Relaxed structures: amorphous Hf63Zr25La12 oxide

A learned potential made each cell by melting and quenching, and DFT then relaxed it at 0 K.

A cell of the glass, with its volume free (Hf22La4O68Zr9), relaxed in r2SCAN+rVV10:
103
Lattice="11.0596 0 0 0 11.0596 0 0 0 11.0596" pbc="T T T"
Hf 1.135 4.64 0.25
O 2.725 5.851 0.436
O 10.748 3.225 0.734
O 10.897 10.376 0.725
O 5.148 6.403 0.947
O 5.022 3.636 1.099
Hf 9.188 5.644 1.084
Hf 1.127 8.778 1.128
O 4.786 9.725 1.142
O 6.731 1.195 1.209
O 7.764 10.054 1.169
La 1.076 1.349 1.47
O 2.378 3.517 1.467
O 2.341 10.337 1.523
O 0.09 5.885 1.572
La 6.629 8.051 1.602
Zr 6.914 3.099 1.719
Zr 3.903 5.09 1.996
O 8.724 7.139 2.387
O 8.217 4.557 2.471
O 0.01 8.322 2.662
O 8.57 2.04 2.767
O 2.517 7.945 2.768
Zr 7.69 0.177 2.898
Hf 3.745 9.749 2.918
O 5.087 8.186 3.377
O 5.613 10.747 3.447
O 5.965 2.807 3.481
O 2.478 5.396 3.547
Zr 0.689 6.421 3.538
O 9.591 10.643 3.523
O 0.582 1.45 3.641
O 4.975 5.615 3.617
Hf 9.388 8.573 3.754
O 7.468 9.133 3.847
Hf 9.27 3.504 3.995
O 10.979 4.571 4.017
O 3.278 0.463 4.075
Hf 3.721 6.986 4.541
Hf 5.133 1.344 4.589
La 1.853 3.059 4.702
O 10.315 7.163 4.886
O 3.717 9.089 5.04
Hf 10.667 0.341 5.14
O 7.231 0.908 5.103
Hf 5.858 9.28 5.086
O 1.003 9.883 5.176
O 9.907 2.225 5.403
O 4.036 2.771 5.437
O 7.984 3.785 5.436
La 5.757 4.497 5.545
O 1.667 6.96 5.458
O 5.589 7.301 5.799
O 9.61 9.393 5.773
O 3.678 5.594 6.125
O 4.935 0 6.214
Zr 2.76 10.602 6.151
O 1.378 1.16 6.332
Hf 0.254 8.34 6.309
Hf 8.194 1.982 6.641
O 6.836 9.242 6.843
O 1.475 3.751 7.026
O 9.648 0.5 7.067
Zr 2.026 5.662 7.158
O 2.134 8.931 7.241
O 6.263 2.704 7.289
Hf 6.55 7.329 7.623
Zr 8.578 9.901 7.598
O 6.725 5.364 7.685
O 0.356 6.854 7.865
O 8.534 7.632 7.922
O 3.133 0.31 8.06
O 7.319 0.511 8.133
Zr 5.186 1.018 8.112
Hf 1.895 2.082 8.167
O 8.654 3.201 8.333
O 10.724 9.235 8.299
O 3.835 2.597 8.466
O 2.763 6.549 8.783
Hf 6.75 3.843 9.014
Hf 1.638 8.331 9.057
O 0.234 1.604 9.342
O 5.578 7.719 9.256
Hf 9.818 7.073 9.358
O 4.978 4.758 9.706
O 8.689 9.849 9.673
O 5.35 10.7 9.696
O 1.984 3.609 9.783
O 5.886 2.187 9.895
O 1.568 10.201 9.912
Hf 10.575 10.759 9.875
Hf 9.73 2.984 10.028
O 10.392 5.157 10.072
Hf 4.258 6.6 10.224
O 9.052 1.174 10.508
Hf 3.931 3.052 10.486
O 0.232 7.838 10.546
Zr 7.251 0.148 10.568
O 3.01 8.357 10.622
Hf 3.621 10.386 10.728
O 8.419 6.856 10.763
O 7.981 3.913 10.876
O 3.199 1.264 10.999

A cell of the glass, with its volume free (Hf21La4O64Zr8), relaxed in r2SCAN+rVV10:
97
Lattice="10.9067 0 0 0 10.9067 0 0 0 10.9067" pbc="T T T"
Hf 3.8 9.442 0.284
La 6.151 0.93 0.441
Zr 4.569 5.807 0.703
O 6.588 5.278 0.917
O 9.11 9.116 0.857
O 7.742 2.53 0.983
Hf 2.738 2.175 1.191
O 0.5 2.986 1.187
O 9.221 5.086 1.167
O 4.502 7.741 1.265
O 3.13 4.361 1.378
O 1.441 0.799 2.018
O 4.574 1.88 1.985
Hf 7.773 4.035 2.173
O 3.002 9.571 2.222
O 9.734 0.879 2.282
Hf 9 9.992 2.522
O 7.1 10.62 2.568
O 4.445 5.903 2.945
O 1.961 6.884 3.039
Zr 0.152 2.36 3.068
O 2.289 2.784 3.226
Hf 2.47 4.876 3.188
Zr 3.871 7.952 3.308
O 0.492 4.476 3.426
O 6.268 3.941 3.618
O 10.831 9.418 3.642
Hf 1.765 10.506 3.552
O 9.109 3.276 3.659
O 9.808 6.578 4.106
O 6.679 7.209 4.182
O 4.84 9.619 4.229
La 4.36 2.309 4.296
Zr 0.642 7.53 4.454
O 8.374 9.21 4.463
Zr 6.652 10.401 4.624
O 0.278 0.832 4.69
Hf 5.537 5.673 4.747
O 6.448 1.494 4.768
O 2.287 8.874 4.772
O 3.485 4.557 4.909
O 2.84 0.592 4.953
Hf 10.145 4.68 5.002
O 7.931 5.136 5.068
O 4.245 7.263 5.225
Hf 7.474 3.119 5.432
Hf 8.23 7.142 5.425
Hf 9.921 10.259 5.554
O 1.024 5.939 5.694
O 0.919 3.23 5.911
O 8.306 0.352 6.067
O 10.162 8.216 6.108
O 9.347 3.219 6.219
O 5.837 4.15 6.217
Hf 3.934 9.305 6.172
Hf 1.568 1.294 6.484
O 5.768 10.268 6.547
Hf 2.341 4.505 6.62
O 9.581 5.699 6.806
O 3.167 2.628 7.039
O 6.951 6.98 7.038
O 0.223 10.636 7.018
O 2.931 10.588 7.374
O 3.931 5.467 7.499
O 1.784 8.028 7.528
O 7.402 2.63 7.569
Hf 0.02 6.923 7.712
O 4.443 8.268 7.825
Hf 7.076 0.566 7.862
Hf 9.079 4.068 8.046
O 7.777 9.497 8.135
Hf 5.652 4.625 8.245
O 1.484 5.52 8.266
O 1.518 1.175 8.556
Zr 6.303 8.161 8.62
Hf 3.14 6.945 8.687
Zr 1.263 9.939 8.679
O 10.504 8.476 8.843
O 5.427 0.933 8.85
Zr 3.524 1.763 8.959
O 7.505 4.729 9.137
O 10.326 3.219 9.221
O 9.904 5.843 9.346
O 4.82 3.4 9.428
O 5.3 6.376 9.533
O 8.09 0.48 9.728
Hf 9.043 9.454 9.795
O 2.559 8.778 9.873
O 7.819 7.74 10.017
O 10.776 10.57 10.062
O 2.408 2.903 10.241
O 5.56 9.472 10.303
O 2.846 6.174 10.507
La 0.902 4.749 10.572
Hf 8.208 5.909 10.588
O 3.536 0.573 10.838
La 9.947 1.624 10.818

A cell of the glass, with its volume free (Hf21La4O66Zr9), relaxed in r2SCAN+rVV10:
100
Lattice="10.93 0 0 0 10.93 0 0 0 10.93" pbc="T T T"
Hf 6.286 1.09 0.001
O 8.467 8.847 0.105
O 8.718 5.746 0.19
Hf 10.224 2.563 0.431
O 4.712 7.931 0.489
La 6.781 4.741 0.678
Hf 3.82 9.924 0.816
O 5.888 10.221 0.784
O 2.09 8.748 0.86
O 9.534 0.694 1.006
Hf 6.674 8.288 1
Hf 2.578 2.225 1.103
Hf 10.466 5.644 1.102
O 7.074 2.031 1.492
O 2.544 0.324 1.581
La 2.872 6.764 1.79
O 9.454 3.67 1.999
O 0.794 2.416 2.088
O 1.319 5.039 2.106
O 6.66 6.653 2.138
La 0.441 10.191 2.092
O 3.872 3.101 2.289
O 3.957 9.108 2.77
O 6.575 4.157 2.865
O 6.702 8.968 3.001
O 10.052 5.935 3.079
O 4.423 5.763 3.163
Zr 7.876 2.664 3.27
O 1.405 8.111 3.287
Zr 0.273 3.936 3.487
O 9.692 8.967 3.654
Hf 4.782 3.893 3.853
Zr 5.766 7.177 3.978
O 8.381 0.736 4.086
O 1.635 10.909 4.077
Hf 10.705 7.32 4.338
Hf 2.8 9.22 4.341
Hf 7.919 9.647 4.383
O 6.335 2.531 4.656
O 9.458 3.073 4.691
O 3.868 2.192 4.933
O 1.173 2.972 4.969
O 1.006 5.712 4.988
O 3.895 7.66 5.054
O 6.24 5.631 5.279
O 7.164 7.984 5.367
Hf 2.129 1.321 5.453
O 3.702 4.943 5.673
O 6.34 10.368 5.689
O 1.11 8.375 5.848
O 3.55 10.565 5.82
Zr 5.405 1.22 5.912
Hf 9.313 1.299 5.884
O 9.501 6.749 5.853
Hf 2.501 6.554 6.19
O 9.013 10.09 6.207
O 0.305 0.656 6.344
La 10.521 4.669 6.813
Zr 7.692 6.601 6.817
O 7.522 1.259 6.926
Hf 5.261 4.752 6.928
Hf 10.787 9.467 7.126
O 7.406 4.407 7.243
O 5.433 2.783 7.286
O 9.644 2.524 7.498
Zr 7.049 10.085 7.648
O 2.662 1.374 7.701
O 1.39 5.909 7.748
O 3.187 7.911 7.717
Hf 3.566 10.006 7.82
O 5.727 6.416 7.879
O 5.078 0.511 7.973
O 7.975 8.306 8.097
O 1.04 3.376 8.197
O 1.483 10.07 8.221
Hf 7.678 2.76 8.301
O 9.074 5.871 8.301
O 5.43 9.05 8.277
Hf 0.641 1.433 8.388
O 3.829 4.416 8.409
O 9.965 0.055 8.484
O 10.557 8.225 8.625
Hf 4.155 2.38 8.904
Zr 4.698 7.47 9.322
Zr 1.942 4.793 9.377
O 7.44 0.223 9.483
Hf 8.962 7.224 9.689
O 6.067 2.833 9.756
Zr 1.416 8.459 9.849
O 3.395 9.444 9.795
O 8.739 2.756 10.043
O 2.783 6.594 10.125
O 6.693 7.009 10.233
Hf 9.323 10.521 10.325
O 0.798 1.576 10.368
O 2.994 3.312 10.39
O 4.246 1.117 10.708
O 0.305 4.295 10.701
O 0.172 9.809 10.708
O 0.016 7.119 10.847

A cell of the glass, with its volume free (Hf22La4O66Zr8), relaxed in r2SCAN+rVV10:
100
Lattice="10.8646 0 0 0 10.8646 0 0 0 10.8646" pbc="T T T"
Hf 6.288 2.58 0.195
La 6.362 6.786 0.336
O 3.073 7.146 0.546
O 10.134 2.317 0.772
O 0.349 9.569 0.81
O 1.743 4.022 0.91
La 9.013 0.305 1.113
O 1.84 1.441 1.144
O 6.222 4.436 1.154
O 4.335 2.546 1.373
Hf 1.666 5.975 1.429
Hf 5.359 9.997 1.391
O 3.342 10.276 1.364
O 10.713 7.133 1.693
O 7.296 1.909 1.932
O 7.328 9.801 2.026
O 3.599 5.436 2.217
Zr 0.521 2.811 2.287
O 7.821 6.881 2.371
O 5.346 8.209 2.537
Zr 4.95 4.095 2.639
O 10.854 4.721 2.576
Hf 3.198 0.966 2.773
O 5.144 0.5 2.984
La 0.607 9.017 3.112
O 10.403 0.844 3.17
Zr 9.522 6.107 3.236
O 2.338 2.751 3.342
O 2.023 7.143 3.284
Hf 4.084 6.964 3.498
Hf 7.388 8.524 3.519
Hf 6.813 1.413 3.87
O 5.625 5.721 3.897
O 2.346 10.341 3.881
O 9.334 8.122 4.071
O 5.763 3.138 4.257
O 8.523 4.895 4.522
O 8.086 10.668 4.48
O 2.874 5.022 4.774
O 0.085 2.845 4.886
O 10.771 6.026 5.04
Hf 9.768 1.085 5.115
O 8.199 2.41 5.225
O 6.284 8.76 5.184
O 3.076 1.403 5.32
Hf 2.165 3.288 5.397
O 3.749 7.575 5.428
O 5.799 0.745 5.51
Hf 6.669 4.638 5.545
O 1.164 8.493 5.614
Hf 1.856 6.503 5.676
Zr 2.174 10.304 5.912
Hf 9.875 4.255 6.039
O 0.356 0.154 6.166
O 7.266 6.589 6.241
O 5.025 5.392 6.456
La 9.777 7.728 6.539
Hf 6.916 10.211 6.513
Hf 5.463 7.389 6.635
O 1.043 4.442 6.678
Zr 4.516 1.645 6.808
O 8.622 0.526 6.953
O 5.974 3.148 7.107
O 3.397 3.306 7.091
O 8.043 4.266 7.093
O 3.559 10.741 7.351
O 8.286 9.049 7.522
O 9.842 2.731 7.593
O 9.96 5.72 7.683
O 1.795 6.671 7.69
O 5.63 9.117 7.705
Hf 7.748 2.233 7.758
O 6.137 0.738 8.054
Hf 4.701 4.687 8.311
O 4.461 6.844 8.441
Hf 0.933 4.951 8.707
Hf 9.487 10.261 8.664
O 10.711 8.611 8.754
Hf 8.403 5.127 8.987
O 1.343 2.965 9.236
O 6.406 5.466 9.223
Zr 4.793 10.332 9.186
O 2.965 4.917 9.44
O 0.291 0.447 9.489
O 8.655 1.065 9.496
Hf 2.814 7.278 9.458
O 2.862 9.274 9.481
Hf 10.302 2.38 9.617
O 7.699 3.246 9.624
O 4.847 3.138 9.709
O 3.309 0.975 9.799
O 10.134 4.406 9.817
O 0.933 6.479 10.222
O 8.58 6.684 10.283
O 8.843 9.435 10.382
Hf 2.957 2.887 10.527
Zr 10.196 7.899 10.613
O 5.384 8.885 10.555
Zr 1.851 10.627 10.657
O 5.836 0.56 10.82

A cell of the glass, with its volume free (Hf21La4O66Zr9), relaxed in r2SCAN+rVV10:
100
Lattice="10.9512 0 0 0 10.9512 0 0 0 10.9512" pbc="T T T"
Zr 0.392 6.863 0.002
Hf 8.91 3.071 0.107
O 4.265 1.787 0.196
La 7.82 8.561 0.218
Hf 0.291 10.033 0.169
Hf 3.514 6.089 0.259
O 7.44 6.247 0.587
O 4.518 7.942 0.708
O 6.225 10.193 0.859
Hf 6.16 1.276 1.008
O 10.607 2.707 1.147
Hf 6.246 4.722 1.056
O 10.259 5.616 1.185
O 8.18 1.444 1.285
O 9.532 10.25 1.339
Zr 2.81 0.979 1.502
Zr 0.996 4.311 1.53
O 0.387 8.423 1.478
O 3.209 9.897 1.458
O 1.927 6.297 1.576
O 8.236 4.023 1.808
O 0.781 0.31 1.851
O 4.508 5.467 1.885
O 2.398 3.004 2.042
O 5.945 2.986 2.26
Hf 4.971 9.395 2.275
Hf 9.9 1.109 2.429
O 8.451 7.96 2.368
O 4.883 0.645 2.524
Zr 8.707 5.962 2.504
O 6.737 5.434 3.04
Hf 10.135 8.901 3
O 5.53 7.764 3.327
O 0.566 4.436 3.575
O 2.671 1.069 3.657
Hf 7.101 3.466 3.831
Zr 4.868 5.893 3.849
O 0.293 1.845 3.974
O 8.748 2.139 4.039
O 10.034 7.03 4.007
O 6.79 10.006 4.037
O 9.572 10.635 3.993
O 4.104 9.748 4.133
Hf 2.23 3.07 4.207
O 3.091 4.933 4.216
O 0.882 9.03 4.224
O 8.732 4.756 4.447
Hf 4.486 0.766 4.695
La 1.475 6.646 4.744
O 6.365 1.776 4.752
Zr 1.181 10.925 4.82
Hf 7.812 0.388 5.045
Hf 10.305 3.411 5.027
O 5.761 4.495 5.14
Zr 5.507 8.754 5.2
O 3.979 7.187 5.329
O 3.867 2.623 5.393
Zr 9.115 6.458 5.81
O 7.144 7.436 5.778
O 1.179 3.125 5.94
O 2.826 0.144 5.975
O 10.74 5.32 6.135
O 5.599 10.738 6.217
O 0.185 0.236 6.528
Hf 4.467 4.095 6.714
O 9.296 2.804 6.772
O 9.662 8.024 6.904
O 8.086 0.124 7.039
O 2.799 5.344 7.001
O 1.739 8.132 7.13
O 5.184 8.449 7.254
O 8.068 5.562 7.442
Hf 3.509 7.19 7.452
O 5.212 5.871 7.664
Hf 6.737 7.102 7.696
O 6.108 3.365 7.838
Hf 9.861 0.93 7.971
La 2.244 0.78 8.099
O 3.519 2.897 8.221
Hf 8.115 3.623 8.156
La 0.92 4.337 8.18
Hf 6.085 10.401 8.156
Hf 0.062 8.375 8.276
O 0.435 2.104 8.624
O 0.283 6.514 8.924
O 7.08 8.758 8.882
O 4.152 10.176 8.872
O 10.679 10.376 9.074
O 8.663 1.914 9.289
O 6.065 0.974 9.428
Hf 5.041 2.801 9.55
O 3.496 7.247 9.471
O 9.297 4.368 9.578
O 1.487 8.604 10.119
O 9.947 8.27 10.236
O 4.762 4.669 10.436
Zr 3.388 9.217 10.428
O 2.06 0.139 10.556
O 1.69 4.949 10.561
O 6.802 3.175 10.682

A cell of the glass, with its volume free (Hf21La4O64Zr8), relaxed in r2SCAN+rVV10:
97
Lattice="10.7668 0 0 0 10.7668 0 0 0 10.7668" pbc="T T T"
Hf 3.055 0.499 0.028
O 4.933 1.006 0.304
O 4.174 9.408 0.361
Hf 0.048 3.002 0.474
O 9.129 4.085 0.489
O 1.436 4.753 0.462
O 2.091 7.494 0.619
O 2.126 2.22 0.653
O 7.432 6.779 0.673
O 6.109 3.277 0.796
O 10.658 9.93 0.764
Hf 5.946 5.313 0.885
Hf 8.787 0.044 1.346
O 6.628 10.182 1.342
O 4.617 7.064 1.36
Hf 9.087 5.975 1.543
O 7.871 1.794 1.697
Zr 2.824 5.721 1.676
O 2.174 10.614 1.806
Zr 1.059 8.748 1.896
Zr 5.841 1.475 2.103
O 10.646 2.029 2.24
O 4.477 4.679 2.213
O 9.992 7.676 2.307
Hf 5.093 8.962 2.313
O 7.369 5.226 2.682
Hf 1.813 1.629 2.793
O 3.829 1.883 2.833
O 10.208 4.897 2.899
O 1.852 6.881 3.136
O 2.189 4.011 3.192
O 8.827 10.207 3.16
O 6.166 7.783 3.388
O 5.452 10.69 3.468
O 6.163 2.829 3.696
La 8.685 3.114 3.77
O 3.548 9.018 3.758
Hf 4.281 3.56 3.902
O 0.653 9.341 3.91
Hf 9.407 8.569 4.1
Zr 0.939 5.246 4.232
Hf 6.547 6.147 4.385
O 1.291 1.287 4.627
O 4.671 5.379 4.673
O 8.168 7.248 4.938
Zr 2.118 8.103 4.998
O 10.752 7.079 5.077
Hf 4.67 10.264 5.261
O 9.369 1.659 5.527
O 10.427 4.404 5.485
Hf 0.079 0.107 5.701
O 2.284 6.182 5.709
O 3.357 3.358 5.753
O 7.829 4.773 5.751
O 9.277 9.668 5.766
O 6.254 9.401 5.978
O 5.603 1.234 6.119
Zr 9.355 6.119 6.223
O 3.78 8.556 6.31
O 5.92 6.41 6.382
O 3.206 0.453 6.489
O 1.267 9.318 6.46
Zr 3.943 5.504 6.713
La 7.692 0.424 6.886
Hf 4.163 2.159 7.103
La 10.364 3.075 7.428
O 5.223 3.93 7.47
Hf 5.941 8.121 7.542
O 10.435 0.589 7.688
Hf 6.951 4.858 7.77
Hf 2.749 9.667 7.812
O 10.088 5.416 7.903
O 7.792 6.807 7.929
O 2.555 4.759 8.147
O 8.133 3.242 8.19
O 4.598 6.697 8.319
O 7.372 9.398 8.315
O 4.665 9.852 8.549
O 10.119 8.523 8.841
O 2.5 7.999 8.861
O 3.485 1.993 9.033
O 6.965 1.155 9.348
La 0.806 6.499 9.259
O 0.81 3.139 9.359
O 1.711 10.544 9.42
Hf 10.402 10.352 9.471
Hf 8.255 7.786 9.71
Hf 2.735 3.718 9.796
O 6.777 4.794 9.77
O 6.065 8.054 9.807
Hf 6.155 10.211 10.039
Hf 4.039 7.548 10.132
Zr 7.639 2.856 10.271
O 9.626 1.453 10.434
O 3.917 5.351 10.537
O 8.387 9.713 10.453
O 9.758 6.68 10.575
